Relaxed point defects in Rb3Y3S2Se4 (Cmcm)

Each is one defect in a periodic cell, named by the atoms that it adds and removes. Nearby atoms may have rearranged, and its site needn't be the most stable one. Unless it was free, the lattice is the bulk crystal's, which may come from another functional.

Rb in place of one Y atom (Rb19S12Se24Y17, charge -2), relaxed in r2SCAN:
72
Lattice="6.2501 -10.8179 0 6.2501 10.8179 0 0 0 15.7227" pbc="T T T"
Y 6.253 -3.603 0.007
Y 4.254 7.227 -0.001
S 6.255 -1.22 1.418
S 6.254 5.979 1.475
S 6.254 -8.122 1.575
Se 4.159 -4.808 1.559
Se 8.35 -4.806 1.559
Se 4.174 2.422 1.602
Se 8.336 2.421 1.604
Se 2.339 -1.334 1.702
Se 10.17 -1.334 1.701
Rb 1.961 1.238 3.833
Rb 10.547 1.237 3.835
Rb 6.252 8.338 3.847
Rb 6.254 -6.024 3.942
Rb 4.378 -2.408 3.947
Rb 8.131 -2.406 3.947
Rb 6.254 1.054 3.884
Rb 4.25 4.889 3.89
Rb 8.258 4.889 3.889
Se 4.154 -4.8 6.322
Se 8.352 -4.799 6.321
Se 2.104 -1.195 6.28
Se 10.401 -1.194 6.28
Se 4.144 2.405 6.263
Se 8.362 2.405 6.261
S 6.252 -8.434 6.424
S 6.253 6.009 6.413
S 6.254 -1.224 6.465
Y 6.254 3.607 7.816
Y 4.237 -7.225 7.858
Y 8.268 -7.224 7.858
Y 6.253 -3.609 7.9
Y 0.002 -0.002 7.859
Y 4.221 0 7.858
Y 8.286 0.002 7.859
Y 4.239 7.227 7.859
Y 8.268 7.227 7.861
S 6.253 -6.009 9.305
S 6.254 1.224 9.255
S 6.254 8.432 9.297
Se 2.104 1.195 9.436
Se 10.403 1.196 9.438
Se 4.157 4.8 9.396
Se 8.35 4.8 9.396
Se 4.146 -2.405 9.455
Se 8.361 -2.404 9.454
Rb 4.251 -4.89 11.828
Rb 8.258 -4.889 11.828
Rb 6.253 -1.055 11.837
Rb 4.378 2.407 11.77
Rb 8.132 2.407 11.77
Rb 6.256 6.023 11.778
Rb 6.255 -8.338 11.873
Rb 1.962 -1.237 11.882
Rb 10.548 -1.237 11.883
Se 2.342 1.333 14.017
Se 10.17 1.333 14.014
Se 4.169 -2.423 14.115
Se 8.339 -2.424 14.115
S 6.255 8.124 14.141
S 6.254 -5.978 14.249
Se 4.159 4.806 14.157
Se 8.353 4.806 14.156
S 6.256 1.223 14.303
Y 4.249 -7.231 15.72
Y 8.258 -7.229 15.719
Rb 0.005 0.001 15.72
Y 4.207 -0.001 15.721
Y 8.304 -0.001 15.721
Y 6.257 3.608 15.711
Y 8.257 7.226 15.72

Rb in place of one Y atom (Rb19S12Se24Y17, charge -1, atomic moments summing to 0.6 μB), relaxed in r2SCAN:
72
Lattice="6.2501 -10.8179 0 6.2501 10.8179 0 0 0 15.7227" pbc="T T T"
Y 4.253 -7.197 0.027
Y 8.257 -7.202 0.018
Rb 0.005 0 -0.002
Y 8.275 -0.003 0.004
Y 6.252 3.586 0.002
S 6.249 -1.217 1.423
S 6.256 5.97 1.45
S 6.254 -8.118 1.584
Se 4.15 -4.769 1.573
Se 8.357 -4.777 1.571
Se 4.162 2.417 1.6
Se 8.347 2.42 1.602
Se 2.343 -1.351 1.673
Se 10.167 -1.346 1.677
Rb 6.255 1.069 3.907
Rb 1.965 1.24 3.867
Rb 10.543 1.239 3.868
Rb 4.256 4.885 3.914
Rb 8.252 4.885 3.916
Rb 6.252 8.323 3.869
Rb 6.255 -6.021 3.971
Rb 4.37 -2.381 3.989
Rb 8.138 -2.384 3.983
Se 4.158 -4.796 6.317
Se 8.349 -4.796 6.317
Se 2.098 -1.196 6.273
Se 10.408 -1.196 6.274
Se 4.145 2.402 6.26
Se 8.363 2.402 6.26
S 6.253 -8.432 6.42
S 6.253 6.012 6.412
S 6.254 -1.22 6.466
Y 6.254 3.608 7.812
Y 4.236 -7.224 7.856
Y 8.272 -7.224 7.857
Y 6.253 -3.608 7.906
Y 0.003 -0.001 7.859
Y 4.216 -0.001 7.859
Y 8.292 0 7.859
Y 4.236 7.225 7.86
Y 8.272 7.225 7.862
S 6.254 -6.012 9.307
S 6.254 1.22 9.252
S 6.255 8.431 9.298
Se 2.099 1.196 9.442
Se 10.41 1.197 9.444
Se 4.159 4.797 9.4
Se 8.349 4.797 9.401
Se 4.145 -2.402 9.459
Se 8.362 -2.403 9.458
Rb 4.371 2.384 11.734
Rb 8.139 2.381 11.729
Rb 6.254 6.021 11.747
Rb 6.256 -8.322 11.849
Rb 4.256 -4.885 11.802
Rb 8.253 -4.885 11.804
Rb 10.543 -1.239 11.85
Rb 6.254 -1.069 11.811
Rb 1.965 -1.238 11.85
Se 2.342 1.346 14.041
Se 10.166 1.351 14.045
Se 4.162 -2.421 14.116
Se 8.347 -2.418 14.117
Se 4.152 4.776 14.147
Se 8.359 4.769 14.145
S 6.255 8.118 14.134
S 6.252 -5.969 14.268
S 6.259 1.217 14.295
Y 6.257 -3.586 15.716
Y 4.233 0.002 15.713
Y 4.251 7.201 15.7
Y 8.256 7.197 15.691

Y in place of one S atom (Rb18S11Se24Y19, charge +1, atomic moments summing to 1.5 μB), relaxed in r2SCAN:
72
Lattice="6.2501 -10.8179 0 6.2501 10.8179 0 0 0 15.7227" pbc="T T T"
Y 6.198 -3.547 0.005
Y 4.242 -0.007 0.01
Y 6.259 3.622 0.011
Y 4.21 7.204 0.003
Y 8.259 7.188 0.009
S 6.204 -1.183 1.472
Y 1.244 1.664 1.512
Se 4.032 2.47 1.535
S 6.225 6.001 1.45
Se 4.145 -4.802 1.583
Se 8.319 -4.749 1.562
Se 10.363 -1.196 1.554
Se 1.992 -1.13 1.555
Se 8.342 2.414 1.58
Rb 6.233 -6.061 3.998
Rb 4.228 -2.358 3.957
Rb 8.215 -2.329 3.971
Rb 6.24 1.135 3.961
Rb 10.455 1.25 3.999
Rb 4.239 4.879 3.964
Rb 8.226 4.868 3.962
Rb 6.226 8.312 3.966
Rb 2.177 1.156 4.429
Se 4.143 -4.801 6.313
Se 8.35 -4.8 6.31
Se 10.406 -1.199 6.31
Se 8.343 2.419 6.313
Se 2.103 -1.258 6.384
S 6.227 -1.202 6.439
Se 4.213 2.444 6.386
S 6.271 -8.438 6.478
S 6.254 5.99 6.461
Y 4.241 -7.221 7.875
Y 8.277 -7.188 7.923
Y 6.242 -3.6 7.87
Y 4.245 -0.008 7.936
Y 8.268 0.004 7.872
Y 12.483 -0.013 7.919
Y 6.279 3.618 7.917
Y 4.229 7.208 7.879
Y 8.275 7.182 7.911
S 6.246 -5.982 9.315
S 6.258 1.21 9.335
S 6.246 8.42 9.326
Se 8.332 -2.405 9.427
Se 4.159 -2.412 9.479
Se 2.084 1.204 9.477
Se 10.388 1.191 9.462
Se 4.164 4.808 9.478
Se 8.392 4.779 9.457
Rb 8.225 -4.809 11.74
Rb 10.463 -1.304 11.743
Rb 6.353 6.093 11.693
Rb 6.19 -8.268 11.786
Rb 4.24 -4.831 11.788
Rb 1.97 -1.22 11.787
Rb 6.259 -1.089 11.799
Rb 4.229 2.318 11.802
Rb 8.167 2.368 11.779
Se 4.334 4.902 13.997
Se 10.27 1.219 14.08
S 6.246 8.212 14.148
S 6.159 -5.89 14.236
Se 4.096 -2.362 14.156
Se 8.319 -2.403 14.162
Se 8.364 4.796 14.168
S 6.195 1.234 14.307
Se 1.925 1.293 14.352
Y 8.39 -6.805 15.382
Y 12.214 -0.305 15.37
Y 4.202 -7.203 15.71
Y 8.217 0.013 15.721

Y in place of one S atom (Rb18S11Se24Y19, charge +3, atomic moments summing to 1.3 μB), loosely relaxed in r2SCAN:
72
Lattice="6.2501 -10.8179 0 6.2501 10.8179 0 0 0 15.7227" pbc="T T T"
Y 6.254 -3.452 0.016
Y 4.229 0.081 0.049
Y 8.28 0.085 0.049
Y 4.215 7.139 0.022
Y 8.292 7.136 0.022
Y 6.251 3.611 0.094
Y 6.263 -9.646 1.327
Se 1.837 -1.049 1.438
Se 10.678 -1.042 1.435
S 6.254 -1.095 1.48
S 6.252 6.013 1.466
Se 4.164 -4.676 1.624
Se 8.342 -4.675 1.623
Se 3.995 2.478 1.614
Se 8.499 2.481 1.616
Rb 6.252 -6.073 4.022
Rb 4.243 -2.273 4.008
Rb 8.259 -2.272 4.008
Rb 6.25 1.174 4.015
Rb 4.27 4.892 4.028
Rb 8.233 4.894 4.028
Rb 6.251 8.263 4.041
Rb 2.129 1.256 4.24
Rb 10.373 1.258 4.235
Se 4.156 -4.794 6.287
Se 8.347 -4.795 6.287
Se 2.099 -1.213 6.335
Se 10.403 -1.212 6.335
S 6.251 -8.445 6.439
S 6.251 -1.183 6.44
Se 4.183 2.43 6.358
Se 8.319 2.43 6.356
S 6.251 5.978 6.474
Y 6.252 -3.596 7.848
Y 4.244 -7.202 7.883
Y 8.258 -7.201 7.886
Y 4.243 0.006 7.908
Y 8.259 0.007 7.908
Y 6.251 3.606 7.926
Y 4.219 7.187 7.88
Y 8.283 7.187 7.881
Y 6.251 10.798 7.907
S 6.251 -5.969 9.301
S 6.252 8.393 9.316
Se 4.176 -2.416 9.439
Se 8.327 -2.415 9.438
S 6.252 1.217 9.365
Se 2.083 1.198 9.471
Se 10.42 1.199 9.47
Se 4.101 4.773 9.451
Se 8.402 4.771 9.45
Rb 2.036 -1.316 11.635
Rb 10.468 -1.316 11.636
Rb 6.253 5.876 11.585
Rb 6.252 -8.187 11.733
Rb 4.264 -4.807 11.759
Rb 8.238 -4.804 11.759
Rb 6.252 -1.093 11.783
Rb 4.22 2.304 11.796
Rb 8.287 2.303 11.797
S 6.25 7.836 13.979
Se 4.209 4.806 14.127
Se 8.297 4.802 14.128
Se 4.082 -2.301 14.209
Se 8.423 -2.298 14.211
S 6.251 -5.839 14.328
Se 1.885 1.342 14.395
S 6.254 1.271 14.365
Se 10.628 1.342 14.395
Y 6.258 10.168 14.829
Y 8.373 -6.902 15.644
Y 4.132 -6.907 15.65

Y in place of one S atom (Rb18S11Se24Y19, charge +5), relaxed in r2SCAN:
72
Lattice="6.2501 -10.8179 0 6.2501 10.8179 0 0 0 15.7227" pbc="T T T"
Y 10.118 3.531 0.121
Y 6.243 -3.275 0.16
S 6.186 -8.061 1.322
S 6.235 6.005 1.315
Se 4.208 -4.81 1.396
Se 8.288 -4.702 1.526
Se 2.034 -1.364 1.482
Se 10.407 -1.137 1.495
S 6.221 -1.031 1.453
Y 1.882 1.205 1.575
Se 8.178 2.397 1.596
Se 4.186 2.514 1.584
Rb 4.243 -2.344 4.034
Rb 8.231 -2.264 4.037
Rb 10.467 1.329 4.036
Rb 8.211 4.942 3.996
Rb 6.203 8.298 4.024
Rb 6.194 -6.01 4.056
Rb 6.22 1.139 4.102
Rb 4.278 4.97 4.052
Rb 1.958 1.368 4.583
Se 4.115 -4.758 6.289
Se 8.322 -4.761 6.27
Se 2.074 -1.183 6.302
Se 10.398 -1.137 6.259
Se 4.164 2.502 6.342
Se 8.33 2.482 6.27
S 6.214 -1.173 6.405
S 6.241 6.04 6.422
S 6.193 -8.35 6.484
Y 6.221 -3.552 7.827
Y 8.249 0.055 7.816
Y 4.213 7.26 7.823
Y 4.182 -7.155 7.866
Y 8.246 -7.125 7.905
Y 4.225 0.034 7.876
Y 12.453 0.028 7.886
Y 6.256 3.669 7.864
Y 8.246 7.246 7.86
S 6.221 -5.933 9.311
S 6.234 1.26 9.256
S 6.222 8.476 9.276
Se 4.136 -2.366 9.417
Se 8.325 -2.357 9.356
Se 2.074 1.237 9.425
Se 10.365 1.231 9.414
Se 8.337 4.848 9.425
Se 4.137 4.857 9.422
Rb 6.216 -8.3 11.586
Rb 4.228 -4.801 11.597
Rb 8.244 -4.734 11.567
Rb 10.432 -1.253 11.611
Rb 1.98 -1.222 11.644
Rb 6.276 -1.048 11.616
Rb 4.255 2.367 11.631
Rb 8.18 2.364 11.603
Rb 6.253 6.149 11.592
Se 10.331 1.329 14.047
Se 8.376 4.76 14.026
Se 4.157 4.875 14.008
Se 4.195 -2.435 14.082
Se 8.27 -2.408 14.14
S 6.219 8.32 14.114
S 6.269 1.291 14.197
Se 2.009 1.3 14.453
Y 12.171 -0.252 15.317
Y 4.427 -0.055 15.443
Y 8.273 0.044 15.641
Y 6.292 3.698 15.592
Y 8.275 7.09 15.58
Y 2.296 3.937 15.671
Y 4.205 7.256 15.681

Y in place of one S atom (Rb18S11Se24Y19, charge -1, atomic moments summing to 1.5 μB), relaxed in r2SCAN:
72
Lattice="6.2501 -10.8179 0 6.2501 10.8179 0 0 0 15.7227" pbc="T T T"
Y 4.274 -7.247 0.005
Y 6.19 -3.538 -0.001
Y 4.214 0.016 0.003
Y 6.25 3.622 0.001
S 6.192 -1.176 1.48
S 6.231 6.007 1.454
Se 4.15 -4.796 1.579
Se 8.321 -4.711 1.571
Se 1.996 -1.17 1.55
Se 10.349 -1.198 1.551
Y 1.289 1.626 1.566
Se 8.342 2.408 1.582
Se 4.056 2.491 1.557
Rb 4.224 -2.359 3.936
Rb 6.242 1.145 3.94
Rb 4.231 4.891 3.941
Rb 8.233 4.865 3.932
Rb 6.217 8.329 3.937
Rb 6.242 -6.091 3.954
Rb 8.208 -2.317 3.955
Rb 10.478 1.255 3.966
Rb 2.205 1.155 4.424
Se 4.148 -4.803 6.304
Se 8.351 -4.794 6.304
Se 10.409 -1.195 6.313
Se 8.349 2.424 6.309
Se 2.103 -1.257 6.387
S 6.23 -1.195 6.432
Se 4.222 2.457 6.389
S 6.256 5.995 6.447
S 6.281 -8.435 6.487
Y 4.249 -7.223 7.878
Y 8.272 -7.185 7.923
Y 6.241 -3.599 7.865
Y 4.245 -0.004 7.935
Y 8.265 0.006 7.871
Y 12.483 -0.008 7.925
Y 6.281 3.624 7.92
Y 4.23 7.208 7.882
Y 8.273 7.182 7.909
S 6.241 -5.976 9.327
S 6.252 1.211 9.342
S 6.241 8.414 9.337
Se 8.326 -2.405 9.434
Se 4.157 -2.412 9.482
Se 2.084 1.204 9.483
Se 10.379 1.189 9.468
Se 4.163 4.81 9.484
Se 8.391 4.78 9.462
Rb 6.346 6.081 11.725
Rb 6.191 -8.277 11.817
Rb 4.23 -4.826 11.806
Rb 8.225 -4.813 11.763
Rb 10.461 -1.305 11.761
Rb 1.964 -1.22 11.808
Rb 6.252 -1.086 11.819
Rb 4.216 2.319 11.826
Rb 8.16 2.37 11.798
Se 4.295 4.882 13.996
Se 4.094 -2.362 14.138
Se 8.311 -2.402 14.144
Se 10.252 1.188 14.061
S 6.231 8.235 14.128
S 6.16 -5.867 14.214
Se 8.369 4.786 14.163
S 6.194 1.237 14.291
Se 1.966 1.261 14.319
Y 8.341 -6.84 15.434
Y 12.237 -0.264 15.402
Y 8.202 0.012 15.713
Y 4.207 7.198 15.707
Y 8.251 7.185 15.713

Y in place of one S atom (Rb18S11Se24Y19, charge +2, atomic moments summing to 0.8 μB), loosely relaxed in r2SCAN:
72
Lattice="6.2501 -10.8179 0 6.2501 10.8179 0 0 0 15.7227" pbc="T T T"
Y 6.201 -3.545 0.01
Y 8.217 0.008 0.009
Y 6.288 3.635 0.005
Y 4.198 7.199 0.008
Y 8.259 7.158 0.003
S 6.225 5.997 1.439
Se 8.313 -4.786 1.549
S 6.195 -1.18 1.461
Se 10.376 -1.195 1.541
Se 4.026 2.492 1.547
Se 4.138 -4.792 1.586
Se 1.961 -1.121 1.566
Y 1.405 1.598 1.555
Se 8.341 2.42 1.577
Rb 6.221 -6.064 4.019
Rb 4.228 -2.353 3.986
Rb 8.215 -2.337 3.981
Rb 6.241 1.128 3.989
Rb 10.462 1.255 4.014
Rb 4.254 4.894 4.001
Rb 8.223 4.871 3.987
Rb 6.22 8.292 4.002
Rb 2.135 1.17 4.506
Se 4.14 -4.8 6.312
Se 8.346 -4.802 6.307
Se 10.405 -1.196 6.305
Se 8.343 2.421 6.31
Se 2.101 -1.261 6.388
S 6.227 -1.202 6.435
Se 4.211 2.446 6.389
S 6.259 -8.432 6.482
S 6.255 5.989 6.466
Y 4.233 -7.216 7.879
Y 8.274 -7.183 7.928
Y 6.24 -3.598 7.865
Y 4.249 -0.009 7.938
Y 8.265 0.005 7.866
Y 12.477 -0.015 7.925
Y 6.28 3.618 7.918
Y 4.226 7.209 7.877
Y 8.274 7.18 7.915
S 6.243 -5.979 9.315
S 6.259 1.211 9.336
S 6.243 8.421 9.327
Se 8.331 -2.402 9.42
Se 4.159 -2.413 9.479
Se 2.085 1.203 9.476
Se 10.384 1.192 9.462
Se 4.162 4.809 9.478
Se 8.386 4.78 9.464
Rb 8.221 -4.798 11.711
Rb 10.456 -1.303 11.715
Rb 6.34 6.103 11.676
Rb 6.198 -8.272 11.753
Rb 4.244 -4.832 11.757
Rb 1.973 -1.227 11.762
Rb 6.261 -1.091 11.774
Rb 4.236 2.319 11.775
Rb 8.176 2.36 11.754
Se 4.331 4.892 14.003
Se 10.285 1.246 14.099
S 6.134 -5.903 14.235
Se 4.089 -2.375 14.163
Se 8.32 -2.4 14.169
Se 8.366 4.8 14.16
S 6.247 8.221 14.163
S 6.202 1.249 14.308
Se 1.939 1.29 14.379
Y 8.36 -6.783 15.319
Y 12.194 -0.3 15.335
Y 4.168 -7.18 15.714
Y 4.282 -0.027 15.674

Y in place of one S atom (Rb18S11Se24Y19, charge +4, atomic moments summing to 0.4 μB), relaxed in r2SCAN:
72
Lattice="6.2501 -10.8179 0 6.2501 10.8179 0 0 0 15.7227" pbc="T T T"
Y 10.235 3.609 0.025
Y 6.24 -3.407 0.076
S 6.239 6.011 1.329
S 6.154 -8.159 1.394
S 6.237 -1.112 1.421
Se 4.167 -4.786 1.454
Se 2.038 -1.354 1.525
Se 10.388 -1.157 1.516
Y 1.943 1.231 1.511
Se 8.26 2.432 1.54
Se 4.182 2.567 1.538
Se 8.313 -4.701 1.559
Rb 6.197 -6.012 4.028
Rb 4.256 -2.337 4.012
Rb 8.222 -2.265 4.016
Rb 6.235 1.154 4.034
Rb 10.462 1.327 4.007
Rb 8.211 4.93 3.969
Rb 4.278 4.963 4.023
Rb 6.197 8.299 4.01
Rb 1.947 1.358 4.544
Se 4.115 -4.756 6.286
Se 8.325 -4.758 6.267
Se 2.074 -1.182 6.308
Se 10.398 -1.135 6.264
Se 4.169 2.493 6.331
Se 8.324 2.479 6.271
S 6.217 -1.159 6.405
S 6.242 6.04 6.424
S 6.196 -8.352 6.483
Y 6.223 -3.549 7.828
Y 8.253 0.058 7.826
Y 4.211 7.26 7.83
Y 4.183 -7.154 7.868
Y 8.251 -7.126 7.9
Y 4.223 0.037 7.88
Y 12.454 0.034 7.894
Y 6.252 3.67 7.867
Y 8.25 7.247 7.867
S 6.225 -5.932 9.295
S 6.233 1.263 9.266
S 6.223 8.475 9.282
Se 4.138 -2.367 9.427
Se 8.325 -2.359 9.366
Se 2.073 1.244 9.437
Se 10.372 1.239 9.429
Se 4.135 4.858 9.429
Se 8.337 4.852 9.434
Rb 4.267 -4.826 11.643
Rb 8.216 -4.751 11.62
Rb 10.439 -1.256 11.637
Rb 6.279 -1.054 11.643
Rb 8.181 2.372 11.628
Rb 6.242 6.153 11.625
Rb 6.226 -8.263 11.652
Rb 1.972 -1.219 11.672
Rb 4.247 2.374 11.667
Se 10.332 1.299 14.035
Se 8.361 4.797 14.017
Se 4.142 4.864 14.032
Se 4.168 -2.439 14.064
Se 8.3 -2.399 14.134
S 6.217 8.341 14.141
S 6.274 1.282 14.201
Se 2.018 1.265 14.439
Y 12.16 -0.231 15.363
Y 8.305 -6.789 15.542
Y 4.458 -0.093 15.456
Y 6.295 3.701 15.601
Y 8.27 7.109 15.602
Y 8.275 0.04 15.659
Y 4.199 7.237 15.685

Y in place of one Se atom (Rb18S12Se23Y19, charge +1, atomic moments summing to 1.5 μB), loosely relaxed in r2SCAN:
72
Lattice="6.2501 -10.8179 0 6.2501 10.8179 0 0 0 15.7227" pbc="T T T"
Y 4.234 -7.186 0.004
Y 8.301 7.205 -0.001
S 6.415 -8.354 1.364
S 6.343 -1.228 1.416
S 6.265 5.993 1.427
Se 8.393 -4.774 1.543
Se 4.187 -4.775 1.581
Se 10.469 -1.166 1.609
Se 2.2 -1.104 1.56
Y 2.855 1.727 1.551
Se 8.355 2.428 1.571
Rb 6.287 -6.103 3.939
Rb 6.26 1.095 3.943
Rb 10.502 1.314 3.944
Rb 4.289 4.854 3.949
Rb 8.247 4.871 3.944
Rb 4.304 -2.327 3.957
Rb 8.271 -2.342 3.952
Rb 6.293 8.265 3.951
Rb 1.698 1.09 4.384
Se 4.152 -4.811 6.296
Se 8.351 -4.807 6.284
Se 10.442 -1.179 6.277
Se 4.11 2.381 6.295
Se 8.341 2.413 6.284
Se 2.1 -1.271 6.371
S 6.255 -1.219 6.427
S 6.253 5.98 6.429
S 6.2 -8.416 6.515
Y 8.281 0 7.847
Y 6.226 3.588 7.846
Y 4.236 7.208 7.847
Y 4.2 -7.206 7.892
Y 8.264 -7.196 7.897
Y 6.252 -3.606 7.857
Y 4.243 -0.022 7.89
Y 12.485 -0.022 7.94
Y 8.27 7.169 7.897
S 6.241 -5.985 9.309
S 6.262 1.209 9.29
S 6.247 8.413 9.322
Se 8.368 -2.405 9.406
Se 4.156 4.806 9.437
Se 8.304 4.762 9.437
Se 4.158 -2.427 9.456
Se 2.113 1.198 9.464
Se 10.394 1.187 9.467
Rb 4.183 -4.913 11.688
Rb 8.231 -4.799 11.72
Rb 6.308 -1.112 11.731
Rb 6.288 -8.306 11.768
Rb 10.526 -1.27 11.787
Rb 1.999 -1.21 11.795
Rb 4.331 2.368 11.772
Rb 8.269 2.352 11.778
Rb 6.3 6.159 11.761
Se 4.168 -2.564 14.031
S 6.074 -5.869 14.13
Se 8.386 -2.392 14.148
Se 10.477 1.226 14.143
Se 4.251 4.901 14.065
S 6.385 1.235 14.239
Se 8.337 4.799 14.165
S 6.312 8.467 14.29
Se 2.269 1.301 14.351
Y 8.177 -6.816 15.353
Y 4.505 -0.234 15.445
Y 6.274 -3.589 15.709
Y 8.369 0.017 15.716
Y 6.267 3.614 15.705
Y 4.283 7.261 15.713
Y 6.244 10.809 15.717

Y in place of one Se atom (Rb18S12Se23Y19, charge +3, atomic moments summing to 1.2 μB), loosely relaxed in r2SCAN:
72
Lattice="6.2501 -10.8179 0 6.2501 10.8179 0 0 0 15.7227" pbc="T T T"
Y 4.186 -7.163 -0.001
Y 6.275 -3.579 0.003
Y 8.355 0.006 0.003
Y 4.27 7.243 -0.001
S 6.416 -8.328 1.403
S 6.316 -1.216 1.425
S 6.276 5.976 1.417
Se 8.388 -4.826 1.549
Se 4.18 -4.778 1.574
Se 10.471 -1.174 1.601
Se 2.237 -1.084 1.589
Y 2.611 1.616 1.554
Se 8.344 2.432 1.566
Rb 6.24 -6.078 4.015
Rb 4.314 -2.366 4.021
Rb 8.273 -2.353 3.986
Rb 6.326 1.063 4
Rb 10.498 1.304 3.991
Rb 4.315 4.927 4.004
Rb 8.26 4.879 3.989
Rb 6.297 8.274 3.997
Rb 1.707 1.11 4.484
Se 4.129 2.393 6.214
Se 4.149 -4.805 6.313
Se 8.359 -4.805 6.279
Se 10.446 -1.176 6.276
Se 8.352 2.42 6.284
Se 2.104 -1.267 6.368
S 6.265 -1.215 6.421
S 6.262 5.99 6.431
S 6.194 -8.41 6.522
Y 8.29 0.006 7.845
Y 6.244 3.597 7.838
Y 4.241 7.216 7.848
Y 4.2 -7.199 7.9
Y 8.267 -7.187 7.89
Y 6.259 -3.602 7.855
Y 4.252 -0.017 7.876
Y 12.484 -0.02 7.944
Y 8.276 7.177 7.903
S 6.256 -5.984 9.3
S 6.258 1.218 9.274
S 6.251 8.42 9.323
Se 4.168 -2.407 9.445
Se 8.371 -2.4 9.399
Se 2.126 1.206 9.449
Se 4.162 4.797 9.421
Se 8.307 4.771 9.439
Se 10.397 1.191 9.468
Rb 4.218 -4.895 11.637
Rb 6.28 -8.297 11.721
Rb 8.242 -4.795 11.678
Rb 10.514 -1.275 11.747
Rb 2 -1.221 11.742
Rb 6.319 -1.107 11.69
Rb 8.251 2.342 11.728
Rb 4.322 2.357 11.724
Rb 6.28 6.153 11.712
Se 4.161 -2.568 14.03
S 6.066 -5.873 14.148
Se 8.37 4.821 14.12
Se 4.266 4.859 14.089
Se 8.383 -2.405 14.168
Se 10.467 1.24 14.151
S 6.355 1.255 14.272
S 6.324 8.45 14.303
Se 2.301 1.31 14.458
Y 8.177 -6.772 15.305
Y 4.537 -0.286 15.409
Y 12.401 -0.074 15.642
Y 6.369 3.663 15.65
Y 8.307 7.162 15.72

Y in place of one Se atom (Rb18S12Se23Y19, charge +5), relaxed in r2SCAN:
72
Lattice="6.2501 -10.8179 0 6.2501 10.8179 0 0 0 15.7227" pbc="T T T"
Y 6.025 -3.613 0.015
Y 8.367 7.121 0.017
Y 8.295 -0.055 0.068
Y 12.302 -0.056 0.069
Y 10.42 3.561 0.051
Y 4.528 7.181 0.056
S 6.218 -1.262 1.383
Y 2.106 2.289 1.416
Se 8.682 -5.722 1.539
S 6.416 5.911 1.461
Se 10.391 -1.329 1.631
Se 8.256 2.331 1.594
S 5.899 -8.603 1.688
Se 4.147 -4.82 1.658
Se 2.319 -0.551 1.653
Rb 6.186 -6.123 4.141
Rb 8.217 -2.432 4.056
Rb 4.244 -2.327 4.081
Rb 6.272 1.016 4.1
Rb 10.375 1.175 4.143
Rb 8.28 4.816 4.085
Rb 6.356 8.317 4.081
Rb 4.449 4.959 4.203
Rb 1.806 1.167 4.506
Se 4.146 -4.793 6.34
Se 8.367 -4.817 6.304
Se 10.43 -1.223 6.306
Se 4.163 2.411 6.273
Se 8.33 2.405 6.327
Se 2.113 -1.229 6.402
S 6.257 -1.224 6.442
S 6.197 -8.423 6.53
S 6.312 6.011 6.492
Y 4.206 -7.222 7.907
Y 8.276 -7.196 7.899
Y 6.253 -3.599 7.856
Y 4.255 -0.003 7.91
Y 8.288 -0.005 7.869
Y 12.478 -0.005 7.949
Y 6.271 3.599 7.887
Y 4.263 7.214 7.872
Y 8.303 7.208 7.925
S 6.247 -5.994 9.288
S 6.274 1.205 9.302
S 6.258 8.456 9.326
Se 8.37 -2.399 9.404
Se 4.2 4.802 9.438
Se 8.36 4.769 9.442
Se 4.184 -2.382 9.48
Se 2.117 1.231 9.469
Se 10.383 1.161 9.486
Rb 8.24 -4.812 11.424
Rb 4.257 -4.844 11.591
Rb 6.477 6.266 11.588
Rb 6.183 -8.321 11.693
Rb 1.972 -1.16 11.695
Rb 6.363 -1.124 11.689
Rb 4.368 2.346 11.655
Rb 8.243 2.343 11.704
Rb 10.491 -1.357 11.757
Se 4.701 4.962 13.892
Se 4.116 -2.451 14.062
Se 8.493 4.859 14.107
S 5.893 -5.896 14.179
Se 10.381 1.132 14.19
Se 8.388 -2.974 14.346
S 6.304 1.217 14.335
S 6.427 8.499 14.423
Se 2.273 1.802 14.503
Y 8.401 -6.082 14.601
Y 4.393 -0.19 15.482
Y 6.546 3.686 15.556

Y in place of one Se atom (Rb18S12Se23Y19, charge -1), relaxed in r2SCAN:
72
Lattice="6.2501 -10.8179 0 6.2501 10.8179 0 0 0 15.7227" pbc="T T T"
S 6.252 -1.218 1.432
Y 4.187 3.85 1.362
S 6.211 5.885 1.396
S 6.135 -8.535 1.461
Se 8.364 -4.87 1.536
Se 4.148 -4.843 1.589
Se 10.41 -1.272 1.607
Se 2.101 -1.197 1.563
Se 8.475 2.29 1.599
Rb 6.286 -6.18 3.881
Rb 4.265 -2.36 3.897
Rb 8.19 -2.356 3.91
Rb 6.257 1.113 3.877
Rb 1.984 1.264 3.875
Rb 8.194 4.785 3.871
Rb 6.31 8.29 3.911
Rb 10.533 1.196 3.953
Rb 4.273 5.114 4.261
Se 4.145 -4.806 6.278
Se 8.306 -4.773 6.347
Se 2.099 -1.191 6.284
Se 10.406 -1.238 6.292
Se 4.158 2.439 6.283
Se 8.346 2.401 6.292
S 6.248 -8.434 6.436
S 6.244 -1.212 6.427
S 6.276 6.017 6.49
Y 4.223 0.022 7.846
Y 4.221 -7.212 7.857
Y 8.26 -7.221 7.874
Y 6.222 -3.597 7.877
Y 0.003 -0.005 7.859
Y 8.27 -0.009 7.857
Y 6.266 3.598 7.883
Y 4.228 7.217 7.922
Y 8.29 7.22 7.88
S 6.242 -6.001 9.297
S 6.251 1.209 9.297
S 6.256 8.428 9.319
Se 4.15 -2.374 9.427
Se 2.092 1.189 9.442
Se 10.404 1.18 9.422
Se 8.355 4.803 9.45
Se 8.337 -2.417 9.458
Se 4.153 4.774 9.458
Rb 6.216 -8.314 11.792
Rb 8.259 -4.937 11.833
Rb 4.29 -4.792 11.752
Rb 1.982 -1.316 11.813
Rb 10.523 -1.277 11.801
Rb 6.249 -1.141 11.815
Rb 4.265 2.281 11.849
Rb 8.255 2.325 11.783
Rb 6.205 6.06 11.84
Se 8.464 4.851 14.02
Se 8.361 -2.486 14.12
Se 2.023 1.098 14.094
Se 10.401 1.135 14.107
S 6.133 -5.943 14.184
Se 4.148 -2.408 14.151
S 6.335 1.102 14.223
Se 4.147 4.63 14.321
S 6.247 8.369 14.267
Y 7.947 -7.303 15.604
Y 6.59 3.501 15.593
Y 4.209 -7.282 15.688
Y 6.225 -3.642 15.712
Y 8.297 -0.058 15.703
Y 4.244 0.054 15.709
Y 4.234 7.248 15.7
Y 8.277 7.164 15.718
Y 6.231 10.779 15.708
